Relaxed structures: Im-3m Nb(110) on R-3m Bi2GeTe4(0001)

12 cells of Nb(110) on 6 of Bi2GeTe4(0001), with [1-1-1] along [1-210]; the film is strained by +5.0% and +0.9% in the plane and −4.2% along its normal. The learned potential PET-MAD placed the film on the substrate, for up to three pairs of terminations. DFT then relaxed up to 6 Å on each side of the interface, with the rest of the substrate held and the rest of the film rigid, and the same atoms of each slab alone.

The interface (Bi24Ge12Nb60Te48), relaxed in r2SCAN+rVV10:
144
Lattice="-8.6652 0 0 2.1663 -11.2564 0 0 0 50.4" pbc="T T F"
Te -4.33 -10.004 6.901
Te 0.003 -10.004 6.901
Te -6.496 -6.252 6.901
Te -2.163 -6.252 6.901
Te -4.33 -2.5 6.901
Te 0.003 -2.5 6.901
Bi -6.493 -11.255 8.643
Bi -2.161 -11.255 8.643
Bi -4.327 -7.503 8.643
Bi 0.006 -7.503 8.643
Bi -6.493 -3.751 8.643
Bi -2.161 -3.751 8.643
Te -6.497 -8.753 10.751
Te -2.164 -8.753 10.751
Te -4.331 -5.001 10.751
Te 0.002 -5.001 10.751
Te -6.497 -1.249 10.751
Te -2.164 -1.249 10.751
Ge -4.333 -10.006 12.388
Ge 0 -10.006 12.388
Ge -6.499 -6.254 12.388
Ge -2.166 -6.254 12.388
Ge -4.333 -2.501 12.388
Ge 0 -2.501 12.388
Te -4.333 -7.504 14.035
Te 0 -7.504 14.035
Te -6.499 -3.752 14.035
Te -2.166 -3.752 14.035
Te -4.333 0 14.035
Te 0 0 14.035
Bi -6.499 -8.755 16.128
Bi -2.166 -8.755 16.128
Bi -4.333 -5.003 16.128
Bi 0 -5.003 16.128
Bi -6.499 -1.251 16.128
Bi -2.166 -1.251 16.128
Te -4.333 -10.006 17.874
Te 0 -10.006 17.874
Te -6.499 -6.254 17.874
Te -2.166 -6.254 17.874
Te -4.333 -2.501 17.874
Te 0 -2.501 17.874
Te -4.333 -7.504 20.995
Te 0 -7.504 20.995
Te -6.499 -3.752 20.995
Te -2.166 -3.752 20.995
Te -4.333 0 20.995
Te 0 0 20.995
Bi -6.499 -8.755 22.741
Bi -2.166 -8.755 22.741
Bi -4.333 -5.003 22.741
Bi 0 -5.003 22.741
Bi -6.499 -1.251 22.741
Bi -2.166 -1.251 22.741
Te -4.333 -10.006 24.833
Te 0 -10.006 24.833
Te -6.499 -6.254 24.833
Te -2.166 -6.254 24.833
Te -4.333 -2.501 24.833
Te 0 -2.501 24.833
Ge -4.333 -7.504 26.48
Ge 0 -7.504 26.48
Ge -6.499 -3.752 26.48
Ge -2.166 -3.752 26.48
Ge -4.333 0 26.48
Ge 0 0 26.48
Te -6.331 -8.87 28.02
Te -6.519 -1.347 28.048
Te -4.353 -5.049 28.088
Te -2.216 -8.703 28.195
Te 0.039 -5.032 28.241
Te -2.202 -1.258 28.155
Bi -2.285 -6.17 29.926
Bi 0.137 -9.384 30.003
Bi -6.924 -6.682 30.073
Bi -4.402 -2.128 30.067
Bi -3.894 -10.948 30.809
Bi -8.187 -1.446 32.318
Te -2.298 -3.474 32.371
Te -6.695 -9.454 32.529
Te -0.209 -6.49 32.497
Te -5.926 -4.015 32.549
Te -3.916 -7.039 32.602
Te -1.752 -10.002 32.686
Nb -1.876 -5.471 34.529
Nb -3.695 -11.186 34.63
Nb 0.187 -8.325 34.562
Nb -3.909 -2.696 34.564
Nb -2.718 -8.348 34.734
Nb -5.6 -8.192 34.735
Nb -7.594 -5.388 34.698
Nb -4.766 -5.441 34.682
Nb -6.803 -2.594 34.724
Nb -0.98 -2.627 34.693
Nb 2.111 -11.118 34.752
Nb -2.894 -0.036 34.859
Nb -1.748 -9.756 36.93
Nb -4.63 -9.739 36.921
Nb 1.112 -9.709 36.918
Nb -6.636 -6.883 36.937
Nb -3.726 -6.888 36.947
Nb -0.853 -6.912 36.871
Nb -5.732 -4.08 36.95
Nb -2.842 -4.113 36.876
Nb 0.037 -4.105 36.918
Nb -4.845 -1.302 36.92
Nb -7.728 -1.28 36.966
Nb -1.931 -1.344 36.982
Nb -3.65 -11.152 39.154
Nb -0.762 -11.152 39.154
Nb 2.127 -11.152 39.154
Nb -5.636 -8.338 39.154
Nb -2.748 -8.338 39.154
Nb 0.141 -8.338 39.154
Nb -4.733 -5.524 39.154
Nb -1.845 -5.524 39.154
Nb 1.043 -5.524 39.154
Nb -6.719 -2.71 39.154
Nb -3.831 -2.71 39.154
Nb -0.942 -2.71 39.154
Nb -4.641 -9.745 41.421
Nb -1.752 -9.745 41.421
Nb 1.136 -9.745 41.421
Nb -6.626 -6.931 41.421
Nb -3.738 -6.931 41.421
Nb -0.85 -6.931 41.421
Nb -5.724 -4.117 41.421
Nb -2.835 -4.117 41.421
Nb 0.053 -4.117 41.421
Nb -7.71 -1.302 41.421
Nb -4.821 -1.302 41.421
Nb -1.933 -1.302 41.421
Nb -3.645 -11.151 43.56
Nb -0.756 -11.151 43.56
Nb 2.132 -11.151 43.56
Nb -5.631 -8.337 43.56
Nb -2.742 -8.337 43.56
Nb 0.146 -8.337 43.56
Nb -4.728 -5.523 43.56
Nb -1.84 -5.523 43.56
Nb 1.049 -5.523 43.56
Nb -6.714 -2.709 43.56
Nb -3.826 -2.709 43.56
Nb -0.937 -2.709 43.56

The strained slab of Im-3m Nb(110) alone (Nb60), relaxed in r2SCAN+rVV10:
60
Lattice="-8.6652 0 0 2.1663 -11.2564 0 0 0 22.4" pbc="T T F"
Nb -3.634 -11.227 6.794
Nb -0.748 -11.226 6.789
Nb 2.141 -11.226 6.794
Nb -5.619 -8.406 6.791
Nb -2.733 -8.412 6.788
Nb 0.154 -8.413 6.794
Nb -4.72 -5.603 6.789
Nb -1.832 -5.598 6.794
Nb 1.059 -5.596 6.791
Nb -6.71 -2.787 6.793
Nb -3.816 -2.783 6.795
Nb -0.926 -2.785 6.79
Nb -4.63 -9.819 8.937
Nb -1.742 -9.82 8.936
Nb 1.147 -9.82 8.937
Nb -6.617 -7.005 8.937
Nb -3.728 -7.006 8.938
Nb -0.84 -7.007 8.937
Nb -5.714 -4.192 8.937
Nb -2.826 -4.193 8.937
Nb 0.063 -4.192 8.938
Nb -7.699 -1.377 8.937
Nb -4.812 -1.377 8.938
Nb -1.923 -1.378 8.936
Nb -3.639 -11.229 11.205
Nb -0.751 -11.229 11.205
Nb 2.137 -11.229 11.205
Nb -5.625 -8.415 11.205
Nb -2.737 -8.415 11.205
Nb 0.152 -8.415 11.205
Nb -4.723 -5.601 11.205
Nb -1.834 -5.601 11.205
Nb 1.054 -5.601 11.205
Nb -6.708 -2.787 11.205
Nb -3.82 -2.787 11.205
Nb -0.931 -2.787 11.205
Nb -4.63 -9.821 13.472
Nb -1.741 -9.821 13.472
Nb 1.147 -9.821 13.472
Nb -6.615 -7.007 13.472
Nb -3.727 -7.007 13.472
Nb -0.839 -7.007 13.472
Nb -5.713 -4.193 13.472
Nb -2.824 -4.193 13.472
Nb 0.064 -4.193 13.472
Nb -7.699 -1.379 13.472
Nb -4.81 -1.379 13.472
Nb -1.922 -1.379 13.472
Nb -3.634 -11.228 15.612
Nb -0.746 -11.228 15.612
Nb 2.143 -11.228 15.612
Nb -5.62 -8.414 15.612
Nb -2.731 -8.414 15.612
Nb 0.157 -8.414 15.612
Nb -4.717 -5.599 15.612
Nb -1.829 -5.599 15.612
Nb 1.06 -5.599 15.612
Nb -6.703 -2.785 15.612
Nb -3.815 -2.785 15.612
Nb -0.926 -2.785 15.612
